Relaxed point defects in Bi4Si3O12 (I-43d)

Each is one defect in a periodic cell, named by the atoms that it adds and removes. Nearby atoms may have rearranged, and its site needn't be the most stable one. Unless it was free, the lattice is the bulk crystal's, which may come from another functional.

One interstitial Ag atom (AgBi16O48Si12, charge -2, atomic moments summing to 0.8 μB), loosely relaxed in r2SCAN:
77
Lattice="0 0 -10.3117 0 10.3117 0 10.3117 0 0" pbc="T T T"
O 1.119 6.791 -10.018
O 9.234 8.38 -9.928
O 1.261 3.073 -9.822
O 8.792 2.212 -9.686
O 6.647 0.479 -9.522
Bi 9.37 4.321 -9.457
Bi 0.851 0.923 -9.357
O 3.139 4.778 -9.073
Si 0.072 7.6 -9.066
O 2.996 0.591 -8.985
O 7.254 4.55 -8.955
Bi 3.398 6.919 -8.556
Bi 6.887 8.698 -8.623
O 5.466 6.368 -8.352
O 4.735 9.076 -8.288
O 9.592 6.496 -8.154
O 1.043 8.555 -8.176
Si 3.858 0.018 -7.726
Ag 9.019 0.028 -7.742
Si 6.365 5.17 -7.733
O 1.072 1.818 -7.284
O 9.59 3.853 -7.319
O 4.728 1.269 -7.146
O 5.485 3.955 -7.111
Bi 3.393 3.439 -6.908
Bi 6.874 1.663 -6.845
O 7.254 5.796 -6.515
O 2.979 9.761 -6.477
Si 0.077 2.758 -6.402
O 3.158 5.58 -6.382
Bi 0.831 9.441 -6.101
Bi 9.369 6.033 -6.017
O 6.677 9.913 -5.944
O 8.791 8.146 -5.796
O 1.258 7.275 -5.656
O 9.243 1.971 -5.541
O 1.109 3.583 -5.445
Si 2.571 6.46 -5.145
Si 7.65 9.009 -5.003
O 3.888 3.114 -4.786
O 6.458 2.133 -4.693
O 3.819 7.391 -4.637
Bi 5.954 5.991 -4.291
Bi 4.317 9.508 -4.314
O 6.6 8.062 -4.192
Si 5.145 2.618 -3.861
O 8.087 5.591 -3.855
O 8.453 9.92 -3.906
O 2.128 5.578 -3.842
O 2.236 9.719 -3.78
Bi 8.649 1.75 -3.428
Bi 1.767 3.466 -3.374
O 0.458 1.246 -3.195
O 4.583 1.366 -2.986
O 5.579 3.921 -2.977
O 9.941 3.905 -2.976
Si 1.352 0.03 -2.571
Si 9.015 5.186 -2.577
O 5.593 6.456 -2.18
O 9.953 6.458 -2.18
O 4.559 8.995 -2.172
O 0.464 9.125 -1.94
Bi 1.776 6.897 -1.776
Bi 8.649 8.609 -1.728
O 2.24 0.662 -1.37
O 8.427 0.434 -1.253
O 2.131 4.784 -1.308
O 8.086 4.789 -1.298
Si 5.146 7.754 -1.296
O 6.606 2.318 -0.979
Bi 5.951 4.385 -0.864
Bi 4.329 0.856 -0.842
O 3.83 2.975 -0.507
O 6.455 8.265 -0.476
O 3.9 7.24 -0.365
Si 7.638 1.36 -0.156
Si 2.573 3.899 -0.008

One interstitial Ag atom (AgBi16O48Si12, atomic moments summing to 0.8 μB), loosely relaxed in r2SCAN:
77
Lattice="0 0 -10.3117 0 10.3117 0 10.3117 0 0" pbc="T T T"
O 1.207 6.985 -9.943
O 9.148 8.342 -9.925
O 1.323 3.014 -9.753
O 8.891 2.188 -9.706
Bi 0.915 0.901 -9.494
Bi 9.417 4.303 -9.462
O 6.945 0.403 -9.214
O 3.182 4.758 -9.093
O 3.003 0.63 -8.969
O 7.299 4.535 -8.953
Si 0.037 7.676 -9.037
Bi 3.381 6.878 -8.589
Bi 6.808 8.533 -8.627
O 5.514 6.376 -8.353
O 4.725 9.077 -8.369
O 9.664 6.5 -8.134
O 0.794 8.826 -8.148
Ag 9.023 0 -7.733
Si 6.408 5.156 -7.735
Si 3.863 10.31 -7.736
O 0.808 1.49 -7.314
O 9.666 3.81 -7.34
O 4.731 1.228 -7.107
O 5.515 3.938 -7.114
Bi 3.384 3.428 -6.882
Bi 6.816 1.775 -6.847
O 7.302 5.779 -6.52
O 3.004 9.678 -6.502
Si 0.04 2.639 -6.432
O 3.18 5.55 -6.379
O 6.945 9.901 -6.261
Bi 9.418 6.007 -6.013
Bi 0.917 9.413 -5.97
O 8.896 8.125 -5.768
O 1.325 7.296 -5.715
O 9.149 1.975 -5.545
O 1.204 3.337 -5.524
Si 2.587 6.432 -5.142
Si 7.692 9.009 -5.104
O 3.915 3.164 -4.771
O 6.397 2.015 -4.731
O 3.812 7.344 -4.568
O 6.519 8.109 -4.413
Bi 5.991 5.989 -4.297
Bi 4.334 9.453 -4.3
Si 5.14 2.589 -3.859
O 2.029 5.546 -3.891
O 8.371 9.92 -3.931
O 8.115 5.71 -3.82
O 2.206 9.691 -3.8
Bi 8.611 1.731 -3.427
Bi 1.742 3.434 -3.402
O 0.419 1.213 -3.205
O 9.928 3.917 -3.13
O 4.547 1.35 -2.98
O 5.705 3.838 -2.976
Si 1.315 0.001 -2.58
Si 9.018 5.155 -2.578
O 5.704 6.47 -2.185
O 4.538 8.954 -2.178
O 9.927 6.393 -2.024
O 0.419 9.099 -1.957
Bi 1.742 6.874 -1.754
Bi 8.612 8.582 -1.733
O 2.204 0.625 -1.361
O 8.111 4.599 -1.34
O 2.021 4.765 -1.264
Si 5.137 7.717 -1.301
O 8.366 0.393 -1.233
Bi 4.331 0.86 -0.859
Bi 5.987 4.32 -0.865
O 6.511 2.2 -0.74
O 3.808 2.967 -0.596
O 3.914 7.138 -0.388
O 6.393 8.29 -0.429
Si 7.689 1.3 -0.056
Si 2.584 3.877 -0.016

One interstitial Ag atom (AgBi16O48Si12, charge +2, atomic moments summing to 0.9 μB), relaxed in r2SCAN:
77
Lattice="0 0 -10.3117 0 10.3117 0 10.3117 0 0" pbc="T T T"
O 1.237 7.123 -9.921
O 9.107 8.396 -9.852
O 9 2.202 -9.815
O 1.39 3.022 -9.726
Bi 1.006 0.945 -9.645
Bi 9.437 4.324 -9.478
O 7.212 0.427 -9.072
O 3.235 4.762 -9.129
O 7.318 4.543 -8.976
Si 0.012 7.667 -9.014
O 3.014 0.739 -8.911
Bi 3.335 6.848 -8.623
Bi 6.665 8.381 -8.577
O 5.525 6.38 -8.359
O 4.679 9.104 -8.385
O 9.695 6.457 -8.147
O 0.564 8.9 -8.052
Ag 9.062 10.081 -8.149
Si 3.854 0.033 -7.705
Si 6.449 5.155 -7.741
O 0.389 1.291 -7.432
O 9.647 3.794 -7.353
O 5.561 3.953 -7.088
O 4.78 1.192 -7.038
Bi 3.419 3.429 -6.884
Bi 6.85 1.826 -6.824
O 7.342 5.831 -6.555
Si 10.255 2.56 -6.478
O 2.967 9.698 -6.503
O 3.179 5.548 -6.408
O 7.312 9.963 -6.421
Bi 9.449 5.981 -5.994
O 1.386 7.343 -5.763
Bi 0.934 9.434 -5.821
O 9.016 8.114 -5.725
O 1.236 3.092 -5.63
O 9.047 1.998 -5.536
Si 2.604 6.433 -5.163
Si 7.783 9.024 -5.158
O 3.922 3.198 -4.774
O 6.376 1.965 -4.736
O 6.498 8.162 -4.632
O 3.823 7.324 -4.54
Bi 6.013 6.017 -4.324
Bi 4.36 9.443 -4.304
O 1.963 5.541 -3.955
Si 5.14 2.596 -3.869
O 8.358 9.887 -3.889
O 8.142 5.789 -3.829
O 2.184 9.648 -3.779
Bi 1.716 3.416 -3.479
Bi 8.594 1.739 -3.42
O 0.406 1.207 -3.219
O 9.909 3.933 -3.223
O 4.533 1.36 -2.989
O 5.756 3.823 -2.991
Si 1.291 0 -2.575
Si 9.025 5.162 -2.599
O 5.784 6.527 -2.204
O 4.57 8.973 -2.189
O 9.919 6.383 -1.974
O 0.393 9.116 -1.921
Bi 1.729 6.863 -1.788
Bi 8.595 8.613 -1.76
O 2.209 0.64 -1.375
O 8.124 4.551 -1.38
O 8.307 0.389 -1.25
O 1.988 4.772 -1.269
Si 5.135 7.724 -1.306
Bi 4.385 0.881 -0.889
Bi 6.002 4.341 -0.888
O 3.819 2.982 -0.667
O 6.482 2.184 -0.615
O 3.91 7.111 -0.421
O 6.349 8.316 -0.375
Si 2.621 3.895 -0.054
Si 7.742 1.329 -0.048

One interstitial Mg atom (Bi16MgO48Si12, charge +2), loosely relaxed in r2SCAN:
77
Lattice="0 0 -10.3117 0 10.3117 0 10.3117 0 0" pbc="T T T"
O 8.98 8.209 -9.953
O 9.063 2.217 -9.85
O 1.233 7.265 -9.846
O 1.411 2.999 -9.653
Bi 0.964 0.932 -9.65
Bi 9.456 4.343 -9.479
O 3.214 4.778 -9.093
O 7.529 0.311 -9.017
Si 10.218 7.723 -9.008
O 2.977 0.683 -8.918
O 7.339 4.503 -8.944
Bi 6.766 8.391 -8.659
Bi 3.376 6.873 -8.599
O 5.556 6.362 -8.392
O 4.752 9.128 -8.419
O 9.689 6.464 -8.123
O 0.204 9.026 -8.045
Si 3.864 0 -7.735
Si 6.458 5.156 -7.736
Mg 9.02 10.304 -7.735
O 0.195 1.281 -7.424
O 9.69 3.846 -7.351
O 4.754 1.18 -7.052
O 5.555 3.951 -7.079
Bi 3.377 3.438 -6.875
Bi 6.77 1.917 -6.811
O 2.978 9.627 -6.551
Si 10.214 2.588 -6.464
O 7.34 5.809 -6.529
O 7.525 10.002 -6.452
O 3.211 5.535 -6.38
Bi 9.455 5.969 -5.996
O 1.408 7.313 -5.811
Bi 0.963 9.382 -5.818
O 1.231 3.043 -5.625
O 9.06 8.097 -5.632
O 8.975 2.111 -5.516
Si 2.614 6.424 -5.148
Si 7.819 9.039 -5.148
O 3.908 3.203 -4.759
O 6.315 1.921 -4.743
O 6.49 8.204 -4.691
O 3.822 7.328 -4.53
Bi 6.031 6.04 -4.301
Bi 4.341 9.445 -4.287
O 1.952 5.541 -3.951
O 8.344 9.93 -3.892
Si 5.113 2.586 -3.85
O 8.138 5.814 -3.789
O 2.164 9.653 -3.786
Bi 1.706 3.42 -3.457
Bi 8.572 1.746 -3.384
O 0.378 1.203 -3.232
O 9.908 3.947 -3.235
O 4.51 1.355 -2.965
O 5.778 3.786 -2.974
Si 1.264 -0.001 -2.579
Si 9.021 5.155 -2.579
O 5.778 6.523 -2.185
O 4.516 8.957 -2.195
O 9.91 6.36 -1.921
O 0.379 9.105 -1.928
Bi 8.573 8.565 -1.773
Bi 1.708 6.886 -1.702
O 2.163 0.658 -1.372
O 8.134 4.499 -1.372
O 8.339 0.379 -1.268
Si 5.114 7.725 -1.309
O 1.954 4.766 -1.21
Bi 4.339 0.866 -0.872
Bi 6.028 4.271 -0.856
O 3.823 2.981 -0.626
O 6.488 2.105 -0.466
O 3.907 7.111 -0.401
O 6.317 8.387 -0.415
Si 7.82 1.273 -0.011
Si 2.615 3.887 -0.01

One interstitial Mg atom (Bi16MgO48Si12), loosely relaxed in r2SCAN:
77
Lattice="0 0 -10.3117 0 10.3117 0 10.3117 0 0" pbc="T T T"
Si 7.65 1.235 -10.095
O 1.242 7.184 -9.962
O 9.022 8.253 -9.858
O 1.416 2.931 -9.659
Bi 0.877 0.794 -9.461
Bi 9.486 4.151 -9.5
O 8.756 2.056 -9.205
O 3.211 4.751 -9.121
O 6.784 0.356 -9.043
O 2.979 0.47 -9.021
O 7.337 4.554 -9.043
Si 10.306 7.696 -9.035
Bi 3.4 6.872 -8.622
Bi 6.821 8.489 -8.588
O 5.559 6.382 -8.39
O 9.815 6.397 -8.186
O 4.717 8.981 -8.222
O 0.599 8.932 -8.143
Si 6.432 5.122 -7.812
Si 3.821 10.251 -7.725
O 9.926 3.85 -7.418
O 0.738 1.324 -7.345
O 5.486 3.91 -7.259
O 4.666 1.191 -7.116
Bi 6.787 1.799 -7.052
Bi 3.355 3.427 -6.941
O 7.34 5.631 -6.562
Si 0.026 2.549 -6.512
O 2.901 9.677 -6.499
O 3.166 5.558 -6.431
O 7.259 10.126 -6.187
Bi 9.475 5.936 -6.092
O 8.877 8.059 -6.022
Bi 0.788 9.439 -6.026
O 9.022 2.019 -5.781
O 1.317 7.321 -5.773
O 1.236 3.144 -5.566
Si 2.567 6.447 -5.196
Si 7.728 8.892 -5.225
O 6.379 8.059 -4.86
O 6.332 2.036 -4.848
O 3.897 3.216 -4.801
O 3.794 7.33 -4.585
Mg 8.04 1.149 -4.421
Bi 5.981 5.988 -4.374
Bi 4.269 9.443 -4.372
O 2.014 5.546 -3.959
Si 5.132 2.599 -3.911
O 8.124 5.997 -3.879
O 8.344 9.605 -3.895
O 2.169 9.614 -3.803
Bi 1.789 3.442 -3.505
O 0.468 1.212 -3.266
O 9.96 4.158 -3.325
O 4.528 1.359 -3.037
O 5.685 3.822 -2.989
Si 9.009 5.331 -2.692
Si 1.313 10.304 -2.598
O 5.779 6.548 -2.245
O 4.576 8.981 -2.216
Bi 9.145 2.304 -2.113
O 9.887 6.501 -1.981
O 0.394 9.138 -1.911
Bi 1.735 6.888 -1.741
Bi 8.6 8.595 -1.717
O 8.081 4.608 -1.553
O 2.222 0.595 -1.376
Si 5.141 7.734 -1.325
O 1.916 4.764 -1.208
O 8.42 0.334 -0.899
Bi 4.311 0.849 -0.921
Bi 5.993 4.331 -0.898
O 3.813 2.987 -0.659
O 6.644 2.229 -0.61
O 3.908 7.101 -0.456
O 6.322 8.313 -0.359
Si 2.581 3.859 -0.023

One interstitial Mg atom (Bi16MgO48Si12, charge +1, atomic moments summing to 0.7 μB), relaxed in r2SCAN:
77
Lattice="0 0 -10.3117 0 10.3117 0 10.3117 0 0" pbc="T T T"
Si 7.857 1.258 -10.303
Si 2.616 3.882 -10.306
O 8.923 8.061 -10.055
O 9.094 2.246 -9.939
O 1.203 7.175 -9.878
Bi 0.933 0.899 -9.576
O 1.414 2.999 -9.645
Bi 9.484 4.354 -9.518
O 3.182 4.789 -9.069
Si 10.182 7.695 -9.073
O 7.664 0.305 -8.969
O 7.358 4.534 -8.99
O 2.96 0.649 -8.837
Bi 6.792 8.413 -8.684
Bi 3.36 6.881 -8.564
O 5.563 6.358 -8.416
O 4.759 9.117 -8.344
O 9.609 6.459 -8.165
O 0.166 9.024 -8.199
Si 6.448 5.135 -7.771
Si 3.829 10.268 -7.643
O 0.186 1.36 -7.494
Mg 9.125 10.242 -7.522
O 9.633 3.865 -7.355
O 5.555 3.873 -7.212
O 4.735 1.157 -6.987
Bi 3.402 3.407 -6.873
Bi 6.763 1.874 -6.844
Si 10.208 2.605 -6.487
O 7.299 5.725 -6.514
O 2.968 9.592 -6.443
O 7.446 9.988 -6.436
O 3.483 5.481 -6.298
O 1.481 7.073 -6.222
Bi 9.453 5.928 -6.059
O 1.209 3.107 -5.655
O 8.965 8.065 -5.745
O 9 2.058 -5.535
Bi 0.926 9.141 -5.528
Si 2.619 6.389 -5.246
Si 7.791 9.025 -5.15
O 6.35 1.977 -4.757
O 3.898 3.125 -4.739
O 6.486 8.212 -4.615
O 3.686 7.409 -4.539
Bi 5.988 6.062 -4.282
Bi 4.317 9.511 -4.308
O 1.905 5.56 -4.033
O 8.433 9.92 -3.946
Si 5.142 2.591 -3.834
O 8.085 5.849 -3.778
O 2.266 10.035 -3.742
Bi 1.669 3.453 -3.496
Bi 8.554 1.755 -3.399
O 9.86 3.967 -3.299
O 0.343 1.32 -3.065
O 5.775 3.823 -2.974
O 4.651 1.358 -2.894
Si 9.002 5.176 -2.61
Si 1.299 0.125 -2.501
O 5.731 6.546 -2.161
O 4.434 8.963 -2.188
O 9.93 6.369 -1.988
O 0.448 9.156 -1.933
Bi 8.619 8.571 -1.819
Bi 1.728 6.873 -1.716
O 8.143 4.524 -1.379
O 8.292 0.364 -1.282
O 2.198 0.741 -1.285
Si 5.074 7.76 -1.297
O 1.994 4.746 -1.235
Bi 4.364 0.859 -0.809
Bi 6.037 4.266 -0.826
O 3.86 2.986 -0.559
O 6.503 2.101 -0.38
O 3.879 7.141 -0.374
O 6.276 8.459 -0.428

One interstitial Cl atom (Bi16ClO48Si12, charge -1), relaxed in r2SCAN:
77
Lattice="0 0 -10.3117 0 10.3117 0 10.3117 0 0" pbc="T T T"
O 1.183 6.899 -9.966
O 9.183 8.32 -9.945
O 1.313 3.044 -9.784
O 8.847 2.243 -9.739
Bi 9.401 4.336 -9.462
Bi 0.875 0.941 -9.384
O 6.746 0.498 -9.315
O 3.188 4.782 -9.093
O 3.007 0.662 -8.968
O 7.293 4.595 -8.967
Si 0.071 7.67 -9.05
Bi 3.399 6.918 -8.576
Bi 6.849 8.691 -8.639
O 4.718 9.102 -8.359
O 5.521 6.427 -8.325
O 0.975 8.739 -8.196
O 9.672 6.537 -8.109
Si 3.861 0.028 -7.729
Cl 9.022 0.024 -7.743
Si 6.403 5.187 -7.734
O 9.641 3.807 -7.35
O 0.978 1.624 -7.272
O 4.722 1.262 -7.096
O 5.523 3.948 -7.141
Bi 3.403 3.45 -6.895
Bi 6.857 1.675 -6.826
O 7.296 5.783 -6.505
O 2.999 9.71 -6.495
Si 0.067 2.686 -6.416
O 3.18 5.587 -6.38
Bi 0.865 9.425 -6.085
O 6.758 9.874 -6.15
Bi 9.404 6.027 -5.997
O 1.306 7.323 -5.676
O 8.851 8.122 -5.728
O 9.195 2.013 -5.515
O 1.175 3.472 -5.506
Si 2.584 6.462 -5.141
Si 7.654 9.019 -5.074
O 3.907 3.175 -4.781
O 6.413 2.079 -4.722
O 3.813 7.383 -4.587
Bi 5.968 6.006 -4.296
O 6.536 8.106 -4.309
Bi 4.317 9.496 -4.312
Si 5.137 2.619 -3.861
O 2.066 5.577 -3.872
O 8.365 9.956 -3.938
O 8.095 5.678 -3.829
O 2.196 9.735 -3.811
Bi 8.63 1.754 -3.424
Bi 1.749 3.464 -3.405
O 0.426 1.252 -3.172
O 9.932 3.929 -3.078
O 4.54 1.382 -2.983
O 5.658 3.887 -2.976
Si 1.32 0.025 -2.573
Si 9.017 5.182 -2.579
O 5.663 6.481 -2.181
O 4.538 8.983 -2.175
O 9.939 6.432 -2.087
O 0.429 9.112 -1.965
Bi 1.755 6.898 -1.757
Bi 8.632 8.603 -1.723
O 2.204 0.627 -1.341
O 8.099 4.69 -1.325
O 2.063 4.783 -1.287
Si 5.137 7.748 -1.297
O 8.366 0.4 -1.206
O 6.54 2.257 -0.855
Bi 5.97 4.36 -0.862
Bi 4.326 0.87 -0.846
O 3.816 2.983 -0.571
O 3.908 7.188 -0.379
O 6.409 8.292 -0.433
Si 7.653 1.344 -0.079
Si 2.588 3.904 -0.016

One interstitial Cl atom (Bi16ClO48Si12, charge +1), loosely relaxed in r2SCAN:
77
Lattice="0 0 -10.3117 0 10.3117 0 10.3117 0 0" pbc="T T T"
O 9.014 7.89 -10.053
O 9.062 2.27 -9.905
O 1.283 7.133 -9.881
O 1.406 3.091 -9.696
Bi 0.977 1.005 -9.524
Bi 9.465 4.368 -9.454
O 3.296 4.79 -9.131
Si 10.267 7.613 -9.072
O 7.308 0.5 -9.024
O 3.066 0.662 -9.001
O 7.338 4.539 -8.946
Bi 3.335 6.876 -8.6
Bi 6.716 8.302 -8.572
O 5.549 6.37 -8.353
O 4.747 9.098 -8.361
Cl 8.933 10.073 -8.404
O 0.364 8.977 -8.177
O 9.797 6.428 -8.073
Si 3.868 0.017 -7.738
Si 6.45 5.131 -7.716
O 9.65 3.754 -7.359
O 0.811 1.439 -7.342
O 4.728 1.22 -7.051
O 5.544 3.938 -7.092
Bi 3.405 3.436 -6.865
Bi 6.847 1.727 -6.783
O 2.931 9.651 -6.586
Si 0.041 2.585 -6.465
O 7.329 5.813 -6.525
O 3.137 5.566 -6.411
O 6.935 9.896 -6.281
Bi 9.443 6.019 -5.957
Bi 0.878 9.497 -5.926
O 1.338 7.377 -5.769
O 8.901 8.129 -5.789
O 9.156 1.893 -5.579
O 1.21 3.282 -5.552
Si 2.563 6.465 -5.175
Si 7.693 9.017 -5.135
O 3.934 3.226 -4.756
O 6.404 2.032 -4.709
O 3.809 7.339 -4.582
O 6.508 8.123 -4.437
Bi 5.993 5.998 -4.271
Bi 4.339 9.439 -4.324
O 8.383 9.912 -3.955
O 1.959 5.594 -3.932
Si 5.141 2.607 -3.846
O 8.115 5.753 -3.804
O 2.153 9.668 -3.845
Bi 8.631 1.714 -3.46
Bi 1.724 3.463 -3.44
O 0.428 1.223 -3.22
O 9.907 3.918 -3.186
O 4.535 1.349 -3.005
O 5.735 3.822 -2.936
Si 9.024 5.153 -2.584
Si 1.294 10.305 -2.594
O 5.747 6.501 -2.152
O 4.513 8.945 -2.211
O 9.95 6.387 -2.048
O 0.39 9.103 -1.95
Bi 1.745 6.904 -1.77
Bi 8.591 8.532 -1.778
O 2.215 0.612 -1.396
O 8.127 4.59 -1.344
O 2.031 4.81 -1.258
Si 5.123 7.74 -1.293
O 8.335 0.35 -1.228
Bi 4.336 0.849 -0.89
Bi 6.01 4.327 -0.835
O 6.505 2.174 -0.576
O 3.821 2.976 -0.649
O 3.905 7.153 -0.386
O 6.326 8.38 -0.385
Si 7.816 1.367 -0.086
Si 2.646 3.923 -0.038

One interstitial Cl atom (Bi16ClO48Si12, atomic moments summing to 0.9 μB), loosely relaxed in r2SCAN:
77
Lattice="0 0 -10.3117 0 10.3117 0 10.3117 0 0" pbc="T T T"
O 9.131 8.198 -9.975
O 1.235 6.963 -9.947
O 8.934 2.25 -9.817
O 1.357 3.038 -9.745
Bi 0.918 0.928 -9.465
Bi 9.438 4.337 -9.465
O 6.96 0.468 -9.21
O 3.241 4.768 -9.121
Si 0.051 7.656 -9.059
O 3.026 0.645 -8.991
O 7.316 4.562 -8.968
Bi 3.371 6.881 -8.604
Bi 6.796 8.476 -8.62
O 4.74 9.098 -8.392
O 5.541 6.404 -8.348
O 0.827 8.823 -8.196
O 9.719 6.493 -8.112
Cl 8.926 10.308 -7.996
Si 3.872 0.012 -7.749
Si 6.426 5.158 -7.738
O 9.655 3.77 -7.363
O 0.886 1.497 -7.31
O 4.722 1.242 -7.099
O 5.531 3.94 -7.129
Bi 3.403 3.433 -6.892
Bi 6.839 1.698 -6.801
O 7.313 5.787 -6.523
O 3.003 9.664 -6.533
Si 0.052 2.618 -6.447
O 3.164 5.565 -6.407
O 6.81 9.877 -6.195
Bi 9.424 6.025 -5.998
Bi 0.905 9.436 -6.036
O 8.868 8.131 -5.783
O 1.33 7.333 -5.714
O 9.17 1.941 -5.556
O 1.197 3.353 -5.54
Si 2.583 6.442 -5.161
Si 7.666 9.007 -5.104
O 3.919 3.184 -4.78
O 6.406 2.051 -4.717
O 3.82 7.337 -4.584
O 6.527 8.092 -4.369
Bi 5.989 5.98 -4.292
Bi 4.341 9.445 -4.325
Si 5.134 2.601 -3.858
O 2.018 5.557 -3.912
O 8.369 9.919 -3.944
O 8.115 5.698 -3.828
O 2.188 9.693 -3.849
Bi 8.637 1.719 -3.448
Bi 1.741 3.439 -3.428
O 0.432 1.219 -3.207
O 9.925 3.904 -3.135
O 4.534 1.351 -3
O 5.684 3.847 -2.962
Si 9.023 5.148 -2.588
Si 1.314 10.3 -2.604
O 5.713 6.468 -2.175
O 4.53 8.948 -2.196
O 9.941 6.388 -2.053
O 0.425 9.08 -1.983
Bi 1.751 6.873 -1.77
Bi 8.628 8.559 -1.749
O 2.21 0.595 -1.378
O 8.111 4.617 -1.346
O 2.046 4.765 -1.285
Si 5.136 7.723 -1.307
O 8.379 0.366 -1.228
Bi 4.323 0.842 -0.881
Bi 5.99 4.328 -0.858
O 6.519 2.191 -0.766
O 3.818 2.956 -0.613
O 3.915 7.146 -0.395
O 6.379 8.314 -0.425
Si 7.734 1.337 -0.099
Si 2.612 3.889 -0.032

One interstitial Al atom (AlBi16O48Si12, charge +3), loosely relaxed in r2SCAN:
77
Lattice="0 0 -10.3117 0 10.3117 0 10.3117 0 0" pbc="T T T"
O 9.152 2.281 -10.037
O 8.865 8.028 -10.008
O 1.206 7.382 -9.814
Bi 0.975 0.929 -9.746
O 1.446 2.983 -9.619
Bi 9.479 4.383 -9.508
O 3.22 4.785 -9.084
O 7.792 0.358 -8.97
Si 10.124 7.72 -9.027
O 2.963 0.631 -8.945
O 7.356 4.482 -8.931
Bi 6.732 8.302 -8.657
Bi 3.332 6.884 -8.601
O 5.571 6.357 -8.421
O 4.748 9.103 -8.343
O 9.715 6.467 -8.089
O 10.224 9.081 -8.078
Si 3.852 0.007 -7.728
Al 9.007 0.008 -7.734
Si 6.485 5.165 -7.736
O 10.229 1.241 -7.386
O 9.697 3.85 -7.387
O 4.748 1.217 -7.102
O 5.572 3.972 -7.052
Bi 3.333 3.449 -6.864
Bi 6.733 2.025 -6.808
O 7.356 5.853 -6.545
O 2.948 9.698 -6.521
O 7.783 9.976 -6.5
Si 10.122 2.606 -6.443
O 3.223 5.548 -6.38
Bi 9.479 5.941 -5.969
O 1.442 7.343 -5.841
O 1.201 2.957 -5.656
Bi 0.964 9.393 -5.713
O 8.867 2.294 -5.459
O 9.141 8.042 -5.465
Si 2.622 6.435 -5.149
Si 7.896 9.031 -5.135
O 6.264 1.895 -4.756
O 3.882 3.22 -4.752
O 6.506 8.251 -4.77
O 3.822 7.344 -4.521
Bi 6.025 6.07 -4.302
Bi 4.364 9.46 -4.295
O 1.929 5.557 -3.965
O 8.343 9.97 -3.894
Si 5.085 2.591 -3.849
O 8.124 5.802 -3.797
O 2.128 9.638 -3.765
Bi 1.678 3.437 -3.475
Bi 8.542 1.78 -3.36
O 0.352 1.213 -3.249
O 9.893 3.945 -3.21
O 4.483 1.363 -2.958
O 5.78 3.773 -2.97
Si 1.217 0.012 -2.571
Si 9.01 5.168 -2.578
O 5.784 6.565 -2.183
O 4.479 8.973 -2.195
O 9.897 6.387 -1.946
O 0.344 9.132 -1.885
Bi 8.539 8.552 -1.794
Bi 1.682 6.893 -1.679
O 2.138 0.69 -1.381
O 8.121 4.537 -1.359
O 8.291 0.358 -1.277
Si 5.082 7.745 -1.305
O 1.925 4.773 -1.184
Bi 4.376 0.877 -0.855
Bi 6.024 4.272 -0.848
O 3.824 2.991 -0.632
O 6.502 2.095 -0.36
O 3.88 7.111 -0.403
O 6.257 8.441 -0.394
Si 7.892 1.301 -0.024
Si 2.622 3.895 -0.002

One interstitial Al atom (AlBi16O48Si12, charge +1), loosely relaxed in r2SCAN:
77
Lattice="0 0 -10.3117 0 10.3117 0 10.3117 0 0" pbc="T T T"
Si 7.647 1.225 -10.149
O 1.235 7.157 -9.962
O 9.008 8.198 -9.896
O 1.372 2.93 -9.693
Bi 0.868 0.794 -9.46
Bi 9.46 4.173 -9.448
O 8.761 2.055 -9.282
O 6.793 0.363 -9.058
O 3.177 4.734 -9.129
O 2.969 0.49 -9.026
O 7.324 4.528 -9.038
Si 10.296 7.674 -9.044
Bi 3.373 6.85 -8.647
Bi 6.789 8.445 -8.628
O 5.552 6.377 -8.435
O 4.709 8.979 -8.26
O 9.792 6.387 -8.178
O 0.554 8.93 -8.159
Si 6.425 5.134 -7.82
Si 3.816 10.245 -7.752
O 9.764 3.8 -7.354
O 0.687 1.327 -7.342
O 5.489 3.911 -7.263
O 4.693 1.179 -7.154
Bi 6.735 1.831 -7.202
Bi 3.339 3.431 -6.943
O 7.321 5.695 -6.582
Si 0.01 2.537 -6.475
O 2.914 9.691 -6.512
O 3.175 5.542 -6.439
Bi 9.451 5.949 -6.07
O 7.331 10.259 -6.115
Bi 0.806 9.431 -6.038
O 8.906 8.104 -5.93
O 1.327 7.312 -5.811
O 9.073 1.955 -5.642
O 1.235 3.176 -5.59
Si 2.573 6.445 -5.214
Si 7.727 8.945 -5.212
O 6.403 2.011 -4.845
O 3.946 3.179 -4.83
O 6.4 8.103 -4.845
O 3.81 7.325 -4.618
Al 7.976 1.148 -4.546
Bi 5.977 6.003 -4.383
Bi 4.261 9.436 -4.368
O 2.013 5.554 -3.971
Si 5.167 2.584 -3.917
O 8.122 5.962 -3.88
O 8.269 9.793 -3.899
O 2.168 9.575 -3.809
Bi 1.796 3.457 -3.511
O 0.5 1.198 -3.295
O 9.956 4.121 -3.342
O 4.57 1.345 -3.046
O 5.727 3.818 -3.022
Si 9.009 5.294 -2.691
Si 1.32 10.281 -2.609
Bi 9.095 2.217 -2.256
O 5.774 6.529 -2.255
O 4.57 8.966 -2.226
O 9.889 6.467 -1.989
O 0.376 9.127 -1.934
Bi 1.734 6.874 -1.759
Bi 8.597 8.55 -1.712
O 8.1 4.565 -1.543
O 2.215 0.57 -1.38
Si 5.129 7.716 -1.342
O 1.918 4.744 -1.242
O 8.403 0.293 -0.932
Bi 4.303 0.837 -0.93
Bi 6.002 4.315 -0.926
O 6.626 2.199 -0.663
O 3.801 2.97 -0.668
O 3.901 7.088 -0.467
O 6.324 8.298 -0.383
Si 2.562 3.841 -0.042
